Relaxed surfaces of Ta3B2C2 (P-6m2)

Miller indices refer to the conventional cell with roughly a = 3.1 Å, c = 8.7 Å. A slab's termination, or an adsorbate's site, needn't be the most stable one. Unless it was free, the lattice is the bulk crystal's, which may come from another functional.

A (0001) slab with B2 beyond the crystal's formula (B4C2Ta3), relaxed in PBEsol:
9
Lattice="3.0653 0 0 -1.5326 2.6546 0 0 0 23.5901" pbc="T T F"
B 0 1.77 7.51
B 1.533 0.885 7.557
Ta 0 0 9.174
C 0 1.77 10.462
Ta 1.533 0.885 11.795
C 0 1.77 13.128
Ta 0 0 14.416
B 1.533 0.885 16.034
B 0 1.77 16.08

A (0001) slab with B2Ta2 beyond the crystal's formula (B4C2Ta5), relaxed in PBEsol:
11
Lattice="3.0653 0 0 -1.5326 2.6546 0 0 0 26.9386" pbc="T T F"
Ta 0 0 7.599
B 1.533 0.885 9.136
B 0 1.77 9.114
Ta 0 0 10.793
C 0 1.77 12.113
Ta 1.533 0.885 13.469
C 0 1.77 14.825
Ta 0 0 16.146
B 1.533 0.885 17.802
B 0 1.77 17.825
Ta 0 0 19.34

A (0001) slab with B4Ta2 beyond the crystal's formula (B8C4Ta8), relaxed in PBEsol:
20
Lattice="3.0653 0 0 0 5.3092 0 0 0 26.9386" pbc="T T F"
Ta 0 0.013 7.726
B 0 1.787 9.059
B 0 3.53 9.122
B 1.533 4.383 9.1
B 1.533 0.924 9.154
Ta 1.533 2.659 10.826
Ta 0 0.005 10.852
C 0 1.765 12.109
C 1.533 4.42 12.136
Ta 1.533 0.892 13.469
Ta 0 3.496 13.469
C 0 1.765 14.829
C 1.533 4.42 14.803
Ta 0 0.005 16.086
Ta 1.533 2.659 16.112
B 1.533 0.924 17.784
B 0 3.53 17.816
B 1.533 4.383 17.839
B 0 1.787 17.879
Ta 0 0.013 19.213
